Relaxed surfaces of NaO2Al7N6 (P2/m)

Miller indices refer to the conventional cell with roughly a = 5.0 Å, b = 3.1 Å, c = 22.4 Å, beta = 90.5°. A slab's termination, or an adsorbate's site, needn't be the most stable one. Unless it was free, the lattice is the bulk crystal's, which may come from another functional.

A (010) slab (56 Al, 48 N, 8 Na and 16 O atoms), relaxed in r2SCAN with the first 64 atoms held:
128
Lattice="5.0638 0 0 -0.5003 22.3571 0 0 0 25.6677" pbc="T T F"
Na 3.896 0.95 10.509
O 1.109 1.365 10.509
Al 1.381 4.836 10.509
N 3.309 4.864 10.509
N 1.267 6.719 10.509
Al 3.2 6.738 10.509
Al 0.665 10.232 10.509
N 3.801 10.242 10.509
N 0.762 12.115 10.509
Al 3.898 12.125 10.509
Al 1.364 15.619 10.509
N 3.296 15.638 10.509
N 1.255 17.493 10.509
Al 3.183 17.522 10.509
O 3.454 20.992 10.509
Na 0.667 21.407 10.509
Al 1.496 2.219 12.059
O 3.249 2.371 12.059
N 0.756 3.956 12.059
Al 3.923 4.004 12.059
Al 0.652 7.573 12.059
N 3.816 7.597 12.059
N 1.284 9.374 12.059
Al 3.185 9.394 12.059
Al 1.379 12.963 12.059
N 3.28 12.983 12.059
N 0.748 14.76 12.059
Al 3.912 14.784 12.059
Al 0.64 18.353 12.059
N 3.807 18.401 12.059
O 1.314 19.986 12.059
Al 3.068 20.138 12.059
Na 3.896 0.95 13.609
O 1.109 1.365 13.609
Al 1.381 4.836 13.609
N 3.309 4.864 13.609
N 1.267 6.719 13.609
Al 3.2 6.738 13.609
Al 0.665 10.232 13.609
N 3.801 10.242 13.609
N 0.762 12.115 13.609
Al 3.898 12.125 13.609
Al 1.364 15.619 13.609
N 3.296 15.638 13.609
N 1.255 17.493 13.609
Al 3.183 17.522 13.609
O 3.454 20.992 13.609
Na 0.667 21.407 13.609
Al 1.496 2.219 15.158
O 3.249 2.371 15.158
N 0.756 3.956 15.158
Al 3.923 4.004 15.158
Al 0.652 7.573 15.158
N 3.816 7.597 15.158
N 1.284 9.374 15.158
Al 3.185 9.394 15.158
Al 1.379 12.963 15.158
N 3.28 12.983 15.158
N 0.748 14.76 15.158
Al 3.912 14.784 15.158
Al 0.64 18.353 15.158
N 3.807 18.401 15.158
O 1.314 19.986 15.158
Al 3.068 20.138 15.158
Na 3.861 0.998 7.19
Na 0.702 21.359 7.19
N 3.299 4.858 7.418
N 1.3 6.729 7.42
N 3.824 10.233 7.408
N 0.74 12.124 7.408
N 3.263 15.628 7.42
N 1.265 17.499 7.418
O 1.057 1.205 7.542
O 3.507 21.152 7.542
Al 1.462 4.908 7.583
Al 3.138 6.642 7.565
Al 0.597 10.319 7.557
Al 3.967 12.038 7.557
Al 1.425 15.715 7.565
Al 3.101 17.449 7.583
Al 1.491 2.123 8.906
O 3.242 2.365 8.944
Al 3.925 3.959 8.897
Al 0.664 7.559 8.906
Al 3.195 9.396 8.904
Al 1.368 12.961 8.904
Al 3.899 14.798 8.906
Al 0.639 18.398 8.897
O 1.322 19.992 8.944
Al 3.073 20.234 8.906
N 0.751 3.939 8.969
N 3.836 7.617 8.965
N 1.302 9.367 8.961
N 3.262 12.99 8.961
N 0.727 14.741 8.965
N 3.812 18.419 8.969
O 1.162 1.341 16.729
N 3.27 4.828 16.749
Al 1.339 4.859 16.724
N 1.273 6.713 16.737
Al 3.211 6.731 16.746
Al 0.686 10.246 16.749
N 3.813 10.238 16.738
N 0.75 12.119 16.738
Al 3.878 12.111 16.749
Al 1.353 15.626 16.746
N 3.291 15.644 16.737
N 1.293 17.529 16.749
Al 3.224 17.498 16.724
O 3.401 21.016 16.729
Na 3.883 0.951 16.828
Na 0.681 21.406 16.828
Al 1.551 2.398 18.073
Al 4.014 3.861 18.084
Al 0.546 7.756 18.073
Al 3.084 9.216 18.078
Al 1.48 13.142 18.078
Al 4.018 14.601 18.073
Al 0.549 18.496 18.084
Al 3.013 19.959 18.073
N 0.705 3.939 18.222
N 3.858 18.418 18.222
N 3.843 7.586 18.255
N 1.316 9.365 18.251
N 3.248 12.992 18.251
N 0.721 14.771 18.255
O 3.205 2.391 18.53
O 1.359 19.966 18.53

A (10-1) slab (42 Al, 36 N, 6 Na and 12 O atoms), relaxed in r2SCAN:
96
Lattice="3.0993 0 0 0 22.8181 0 0 0 31.998" pbc="T T F"
Na 1.55 1.298 8.044
O 0 2.763 8.429
Al 0 4.492 8.592
N 1.55 5.336 8.859
N 0 8.098 9.034
Al 1.55 7.262 9.289
N 1.55 10.762 9.618
Al 0 9.774 9.758
Al 0 2.308 10.235
Al 1.55 12.403 10.155
O 1.55 1.479 10.321
N 0 13.363 10.535
Al 0 15.176 10.739
Al 1.55 5.015 10.851
N 0 3.982 11.055
N 1.55 15.984 11.086
N 0 18.729 11.241
N 1.55 6.758 11.268
Al 1.55 17.903 11.542
N 0 9.401 11.748
Al 0 7.551 11.908
O 1.55 21.205 12.038
Al 0 20.313 12.16
Na 1.55 0.509 12.379
Al 1.55 10.112 12.409
Al 0 12.956 12.474
N 1.55 12.011 12.727
Al 0 3.646 12.98
Al 1.55 15.643 13.063
O 0 1.917 13.185
N 0 14.621 13.311
N 1.55 17.369 13.519
N 1.55 4.415 13.662
N 0 7.185 13.813
O 0 19.866 13.919
Al 1.55 6.225 14.159
Al 0 18.161 14.182
N 1.55 9.784 14.363
Al 0 8.822 14.735
Al 1.55 11.607 14.66
Na 1.55 21.13 14.682
Al 0 1.418 14.903
O 1.55 0.54 15.102
Al 0 14.257 15.221
N 0 12.372 15.373
Al 1.55 3.969 15.581
N 0 3 15.921
N 1.55 14.993 15.929
N 1.55 5.799 16.069
N 0 17.793 16.077
Al 1.55 16.824 16.417
N 0 8.421 16.625
Al 0 6.535 16.777
O 1.55 20.253 16.896
Al 0 19.374 17.095
Al 1.55 9.186 17.338
Al 0 11.971 17.263
Na 1.55 22.48 17.316
N 1.55 11.009 17.635
Al 0 2.631 17.816
Al 1.55 14.567 17.839
O 0 0.926 18.079
N 0 13.607 18.185
N 1.55 16.377 18.336
N 1.55 3.423 18.479
N 0 6.172 18.687
O 0 18.875 18.813
Al 1.55 5.15 18.935
Al 0 17.146 19.018
N 1.55 8.782 19.271
Al 0 7.836 19.524
Al 1.55 10.68 19.589
Na 1.55 20.284 19.619
Al 0 0.479 19.838
O 1.55 22.406 19.96
Al 0 13.241 20.09
N 0 11.391 20.25
Al 1.55 2.89 20.456
N 1.55 14.035 20.73
N 0 2.064 20.757
N 1.55 4.809 20.912
N 0 16.811 20.943
Al 1.55 15.778 21.147
Al 0 5.616 21.259
N 0 7.429 21.463
O 1.55 19.314 21.677
Al 1.55 8.39 21.843
Al 0 18.484 21.763
Al 0 11.018 22.24
N 1.55 10.03 22.38
Al 1.55 13.531 22.709
N 0 12.695 22.964
N 1.55 15.456 23.139
Al 0 16.301 23.406
O 0 18.029 23.569
Na 1.55 19.495 23.954
